Relaxed structures from a DFT study of these cases:
- (tert-butyl)phosphine adsorbed on amorphous SiO2 with 4.1 OH per nm²
- the reaction PH2(tBu) → C4H10P* + H* (by P-H scission, with the H going to the surface's O, opening one of the surface's Si-O bonds; PH2(tBu) = (tert-butyl)phosphine) on amorphous SiO2 with 4.1 OH per nm²
- the reaction O-H* + PH2(tBu) → O-PH(tBu)* + H2 (PH2(tBu) = (tert-butyl)phosphine) on amorphous SiO2 with 4.1 OH per nm²
- the reaction O-H* + PH2(tBu) → O-PH2* + isobutane (PH2(tBu) = (tert-butyl)phosphine) on amorphous SiO2 with 4.1 OH per nm²

They can include metastable forms and reference structures, such as a clean host or a free molecule. Learned potentials proposed many of the starting structures, and made any amorphous part.

A slab (H13O60PSi29), relaxed in r2SCAN+rVV10 with the first 34 atoms held:
103
Lattice="12.0481 0 0 -0.1842 12.0409 0 0 0 30" pbc="T T F"
H 6.495 8.504 6
H 1.397 2.37 6.221
H 5.891 4.253 6.189
H 11.44 11.547 6.235
O 0.269 11.591 6.618
O 0.771 2.226 6.933
O 8.161 3.645 7.092
H 10.633 4.226 7.212
Si 6.606 3.958 7.436
Si 6.571 8.685 7.449
Si 0.771 0.764 7.654
O 7.192 10.182 7.744
H 2.94 4.14 7.884
Si 9.444 3.98 8.027
O 5.941 2.668 8.148
O 7.549 7.546 8.092
O 5.076 8.57 8.086
O 2.237 0.405 8.21
O 6.488 5.182 8.481
O 9.145 0.083 8.704
O 11.695 0.874 8.784
O 9.067 5.368 8.81
O 3.884 10.753 8.875
O 9.703 2.679 8.951
Si 7.654 6.183 8.968
Si 7.948 10.878 9.001
Si 3.326 0.06 9.346
Si 10.2 1.178 9.301
Si 4.285 9.267 9.312
O 8.806 9.659 9.647
O 2.968 8.441 9.835
O 6.863 11.426 10.101
O 5.329 9.28 10.562
O 2.308 11.819 10.685
Si 3.021 4.296 9.328
O 3.016 5.892 9.457
O 4.468 1.166 9.66
Si 5.367 2.514 9.67
O 4.391 3.751 9.987
O 1.817 3.587 10.153
O 7.323 6.416 10.537
Si 2.852 7.019 10.571
O 6.525 2.613 10.815
O 10.355 1.1 10.9
Si 9.194 9.472 11.217
O 1.408 6.775 11.274
O 11.732 3.291 11.534
O 10.677 10 11.515
O 4.133 7.029 11.577
Si 1.301 3.311 11.664
O 9.001 7.959 11.712
Si 7.107 11.495 11.705
O 9.036 3.193 11.75
Si 10.448 2.385 11.888
Si 4.962 8.401 11.911
O 7.975 0.863 12.041
Si 7.612 2.436 12.01
Si 7.657 7.08 11.967
Si 2.008 0.276 12.142
O 8.175 10.362 12.104
O 1.937 1.91 12.222
O 0.332 11.78 12.385
O 6.409 7.997 12.486
O 1.701 4.565 12.646
Si 1.182 6.114 12.745
O 5.862 11.335 12.724
O 3.971 9.259 12.85
Si 11.423 10.571 12.828
O 7.943 6.052 13.173
O 2.76 11.62 13.272
O 10.712 1.852 13.382
O 11.72 6.115 13.351
O 0.214 9.312 13.389
O 7.155 2.764 13.526
O 1.965 7.175 13.706
O 10.366 11.239 13.893
Si 3.37 10.272 13.96
Si 1.168 8.441 14.381
Si 5.955 11.286 14.377
Si 10.309 0.719 14.455
H 8.019 10.419 14.502
Si 8.245 6.475 14.731
Si 11.199 6.569 14.846
O 9.718 7.186 14.75
O 6.249 0.735 14.948
O 8.778 0.971 14.857
Si 7.397 1.869 14.889
O 2.283 9.491 14.884
O 7.134 10.268 14.853
O 4.572 10.689 14.936
H 7.048 8.368 15.131
H 1.476 1.654 15.298
O 7.12 7.427 15.355
O 0.158 7.722 15.43
O 8.344 5.129 15.64
O 11.308 0.93 15.723
H 11.644 4.485 15.765
O 11.095 5.287 15.837
H 9.253 4.968 15.948
P 0.331 2.146 15.987
H 7.534 3.725 16.074
O 7.298 2.782 16.188
H 0.803 1.722 17.253
